Relaxed structures from a DFT study of an interstitial O2 molecule in amorphous In-Ga oxide (In:Ga = 1:5)

They can include metastable forms and reference structures, such as a clean host or a free molecule. Learned potentials proposed many of the starting structures, and made any amorphous part.

A periodic cell (Ga60In12O110, charge -2), relaxed in HSE06:
182
Lattice="12.9771 0 0 0 12.9771 0 0 0 12.9771" pbc="T T T"
Ga 8.425 9.288 0.045
O 6.477 3.134 0.079
O 4.209 4.269 0.088
O 11.281 5.296 0.114
Ga 11.502 7.229 0.054
Ga 2.661 8.159 0.088
O 12.416 10.068 0.145
Ga 7.951 1.984 0.247
O 11.987 2.447 0.278
In 10.801 11.398 0.314
Ga 12.867 4.147 0.433
Ga 4.986 5.862 0.589
O 1.546 3.127 0.677
O 8.412 5.612 0.699
O 2.211 12.719 0.718
O 3.289 6.594 0.832
Ga 2.509 4.812 0.864
O 10.037 7.986 0.858
O 5.101 12.19 0.938
O 9.498 2.737 0.988
Ga 9.868 4.548 1.091
In 7.35 11.968 1.131
O 4.008 1.656 1.202
O 7.524 8.082 1.278
O 12.724 7.652 1.399
O 2.037 9.312 1.423
O 8.991 10.565 1.532
Ga 5.567 2.515 1.564
Ga 11.002 1.684 1.658
O 4.81 9.439 1.7
O 6.992 1.212 1.8
Ga 0.099 9.532 1.865
O 10.831 12.848 1.903
Ga 2.492 2.361 2.012
Ga 8.979 6.962 1.974
O 12.938 4.809 2.215
O 5.64 6.323 2.224
Ga 6.024 8.192 2.258
O 0.348 11.481 2.339
Ga 1.866 12.401 2.472
O 3.049 4.074 2.579
Ga 3.275 9.632 2.71
O 9.834 5.352 2.781
Ga 0.13 6.602 2.838
Ga 4.939 12.28 2.782
O 11.339 10.129 2.935
O 6.137 3.522 2.965
O 6.604 11.495 3.03
Ga 9.569 9.717 3.093
O 3.306 11.444 3.164
O 1.819 1.141 3.266
O 11.644 2.25 3.257
O 1.894 6.48 3.39
Ga 11.781 11.929 3.355
O 9.062 7.98 3.548
Ga 5.846 5.168 3.678
O 0.569 8.71 3.661
O 5.021 0.749 3.87
In 7.045 1.79 3.928
O 8.942 2.533 3.872
O 6.256 8.419 4.041
In 12.43 4.013 4.085
Ga 2.624 4.975 4.219
O 3.508 8.653 4.231
O 7.405 5.823 4.478
O 12.277 6.096 4.458
In 9.141 4.584 4.641
O 8.958 10.549 4.634
Ga 10.397 1.736 4.702
Ga 7.357 11.418 4.706
O 10.925 12.941 4.702
O 1.407 3.592 4.782
O 4.414 5.171 4.79
Ga 7.729 7.629 4.825
Ga 1.923 7.8 4.803
O 12.909 11.419 4.923
Ga 1.553 1.756 5.054
Ga 12.75 9.609 5.083
O 7.578 0.198 5.202
O 10.899 3.491 5.445
Ga 4.981 8.989 5.372
O 5.864 2.498 5.608
O 6.016 10.568 5.607
Ga 4.752 1.056 5.681
O 11.283 8.629 5.669
O 2.315 6.248 5.854
O 0.045 1.3 5.997
Ga 11.62 6.85 6.014
O 2.962 1.21 6.061
O 1.172 8.928 6.196
Ga 12.044 12.505 6.194
O 8.355 3.72 6.36
O 10.089 5.919 6.441
O 8.153 8.412 6.388
O 9.832 1.387 6.625
O 5.498 7.639 6.557
In 9.592 9.835 6.591
O 3.808 9.974 6.597
In 4.361 5.95 6.753
Ga 8.227 0.529 6.917
O 11.251 10.931 6.944
Ga 6.76 3.154 7.05
O 5.138 12.897 7.072
Ga 10.025 3.138 7.173
Ga 5.098 11.114 7.154
O 1.649 12.137 7.238
O 12.783 6.536 7.419
O 8.428 11.754 7.381
O 5.777 4.587 7.69
Ga 1.596 6.145 7.66
Ga 2.453 9.403 7.652
Ga 2.849 0.569 7.911
Ga 12.872 1.688 7.855
O 3.015 4.859 7.949
O 12.011 0.077 8.034
O 7.196 1.62 8.059
O 11.757 3.133 8.113
O 2.667 7.586 8.11
In 6.916 8.312 8.109
O 1.413 11.024 8.129
Ga 9.653 5.814 8.227
In 12.415 9.982 8.273
O 4.224 1.994 8.403
O 6.041 10.28 8.479
O 1.578 1.837 8.552
O 8.108 6.622 8.588
O 10.969 8.357 8.643
O 9.229 3.958 8.7
O 8.584 9.585 8.939
Ga 7.621 11.116 8.89
Ga 3.923 3.677 9.018
O 3.705 12.436 9.191
Ga 12.291 7.151 9.298
In 5.495 0.718 9.413
In 6.661 5.41 9.422
O 11.079 5.706 9.47
O 5.71 7.28 9.5
O 0.489 8.727 9.48
O 3.135 9.519 9.541
O 0.968 6.171 9.627
Ga 11.8 4.024 9.748
Ga 11.757 12.584 9.81
Ga 2.178 7.897 9.987
O 7.206 12.49 10.032
O 11.757 10.776 10.123
O 5.403 3.948 10.186
O 12.735 1.168 10.296
Ga 2.955 11.151 10.323
Ga 1.488 2.174 10.425
In 9.971 9.008 10.419
Ga 8.966 3.49 10.479
O 10.264 0.407 10.578
O 2.848 3.561 10.573
O 0.358 3.715 10.677
O 3.236 6.536 10.833
O 8.072 5.012 10.936
Ga 1.785 5.102 10.911
Ga 8.519 0.306 11.015
O 10.687 3.167 10.966
Ga 4.819 7.461 11.041
O 8.059 2.098 11.215
O 1.266 11.163 11.172
O 11.703 7.975 11.33
Ga 0.093 9.603 11.386
O 2.183 0.862 11.506
O 4.953 1.333 11.463
Ga 11.524 1.591 11.64
O 8.426 8.011 11.561
O 1.468 8.356 11.742
Ga 5.057 3.158 11.785
O 4.036 11.535 11.786
O 9.567 10.406 11.935
Ga 7.862 6.396 12.133
O 5.975 6.471 12.172
O 4.267 8.779 12.202
Ga 0.987 12.623 12.28
O 12.133 12.856 12.425
Ga 3.815 0.286 12.642
O 1.154 5.387 12.645
O 6.848 10.4 12.779
O 8.514 0.178 12.861
Ga 5.019 10.4 12.905

A periodic cell (Ga60In12O108), relaxed in r2SCAN:
180
Lattice="12.9771 0 0 0 12.9771 0 0 0 12.9771" pbc="T T T"
O 6.497 3.177 0.033
Ga 11.474 7.201 0.138
Ga 2.655 8.187 0.112
Ga 8.394 9.293 0.084
O 12.397 10.015 0.133
Ga 7.933 2.003 0.236
O 4.222 4.295 0.223
O 11.278 5.273 0.16
O 12.018 2.365 0.291
Ga 12.863 4.067 0.428
In 10.793 11.365 0.376
O 1.586 3.121 0.659
Ga 5.002 5.916 0.668
O 2.201 12.661 0.689
O 8.386 5.623 0.782
O 3.287 6.622 0.848
O 10.013 8.006 0.892
O 5.062 12.178 0.854
O 9.497 2.739 0.978
Ga 2.487 4.849 0.966
Ga 9.851 4.549 1.149
In 7.352 12.001 1.127
O 4.016 1.628 1.192
O 7.512 8.115 1.342
Ga 5.542 2.588 1.518
O 12.676 7.658 1.535
O 1.987 9.287 1.487
O 4.781 9.457 1.648
O 8.974 10.584 1.557
Ga 10.991 1.663 1.68
O 6.969 1.227 1.758
Ga 0.058 9.547 1.871
Ga 2.497 2.316 1.998
Ga 8.964 6.986 2.037
O 10.828 12.824 1.958
O 12.885 4.666 2.235
O 5.603 6.4 2.312
Ga 6.006 8.269 2.314
O 0.329 11.427 2.415
Ga 1.825 12.392 2.446
O 3.078 3.996 2.619
Ga 3.285 9.693 2.699
Ga 4.89 12.355 2.696
O 9.869 5.39 2.826
Ga 0.059 6.428 2.808
O 6.149 3.592 2.919
O 11.332 10.091 2.984
O 6.519 11.524 3.005
Ga 9.532 9.744 3.129
O 1.887 6.299 3.228
O 3.292 11.488 3.169
O 1.791 1.118 3.258
O 11.641 2.181 3.305
Ga 11.745 11.911 3.425
O 9.096 7.997 3.623
Ga 5.84 5.198 3.726
O 4.988 0.843 3.759
In 7.055 1.868 3.872
O 8.965 2.578 3.868
O 0.752 8.749 3.955
O 6.302 8.564 4.081
In 12.427 3.932 4.162
Ga 2.647 4.86 4.243
O 3.594 8.63 4.171
O 7.391 5.865 4.527
O 12.292 6.057 4.471
Ga 2.088 7.615 4.512
O 8.834 10.624 4.612
Ga 10.37 1.73 4.735
In 9.175 4.656 4.696
Ga 7.203 11.48 4.711
O 1.414 3.561 4.849
O 4.396 5.204 4.843
O 10.8 12.899 4.753
Ga 7.72 7.67 4.869
O 12.838 11.476 5.03
Ga 1.536 1.707 5.053
O 7.495 0.273 5.188
Ga 12.917 9.682 5.291
Ga 4.996 9.078 5.41
O 10.892 3.48 5.513
Ga 4.757 1.065 5.558
O 5.814 2.564 5.558
O 5.891 10.7 5.711
O 2.256 6.309 5.81
O 0.025 1.28 5.987
Ga 11.671 6.837 6.026
O 11.473 8.69 5.971
O 2.97 1.225 6.066
O 8.351 3.723 6.346
Ga 11.849 12.473 6.281
O 8.129 8.456 6.436
O 10.111 5.965 6.465
O 5.489 7.691 6.57
O 3.69 9.946 6.575
In 9.321 10.084 6.617
O 9.858 1.362 6.695
In 4.293 6.049 6.815
Ga 8.189 0.591 6.887
O 0.882 9.637 6.934
O 5.006 0.015 7.033
Ga 6.721 3.254 6.969
Ga 10.027 3.152 7.235
O 10.99 11.025 7.188
Ga 4.821 11.207 7.322
O 8.193 11.822 7.385
O 12.779 6.501 7.459
Ga 1.535 6.056 7.695
Ga 2.49 9.262 7.731
Ga 0.042 1.633 7.841
O 5.679 4.593 7.755
Ga 3.264 0.754 7.932
O 2.958 4.777 7.905
O 7.271 1.778 8.023
O 12.386 12.887 8.047
O 2.696 7.453 8.12
In 12.105 9.51 8.099
O 11.822 3.005 8.152
In 6.874 8.332 8.156
Ga 9.812 6.063 8.306
O 1.747 1.789 8.543
O 5.881 10.292 8.546
O 4.436 1.997 8.648
O 8.136 6.66 8.609
O 3.267 12.021 8.648
O 9.258 4.022 8.707
O 10.75 7.952 8.794
Ga 7.44 11.17 8.935
Ga 4.038 3.751 9.002
O 8.503 9.674 8.954
In 6.782 5.383 9.437
O 5.678 7.201 9.495
O 0.372 8.608 9.542
O 2.949 9.48 9.53
O 11.144 5.542 9.603
O 0.985 6.098 9.717
Ga 12.253 7.025 9.68
In 6.146 1.43 9.785
Ga 11.884 3.878 9.779
Ga 11.889 12.403 9.768
Ga 2.101 7.806 10.046
O 11.705 10.573 10.043
O 7.249 12.547 10.109
O 5.593 3.808 10.203
O 12.862 1.032 10.338
Ga 2.899 11.165 10.259
Ga 1.599 2.106 10.41
O 10.388 0.292 10.502
Ga 9.045 3.474 10.459
In 9.869 9.015 10.453
O 0.475 3.614 10.703
O 3.021 3.56 10.652
O 3.24 6.49 10.87
Ga 8.688 0.18 11.046
O 8.034 2.012 11.026
O 10.734 3.032 10.981
Ga 1.842 5.042 11
O 8.156 4.983 11.001
Ga 4.828 7.416 11.063
O 1.182 11.187 11.051
Ga 0.042 9.591 11.329
O 11.653 7.881 11.397
O 2.299 0.782 11.459
O 5.002 1.401 11.57
Ga 11.591 1.467 11.639
O 8.36 8.01 11.601
O 4.05 11.547 11.643
Ga 4.904 3.246 11.829
O 1.438 8.36 11.779
O 9.526 10.439 11.956
O 5.976 6.434 12.2
Ga 7.872 6.365 12.184
O 4.242 8.788 12.152
Ga 1 12.616 12.234
O 12.15 12.782 12.473
Ga 3.849 0.268 12.618
O 1.131 5.385 12.702
Ga 5.016 10.407 12.827
O 6.848 10.427 12.766
O 8.598 0.225 12.881
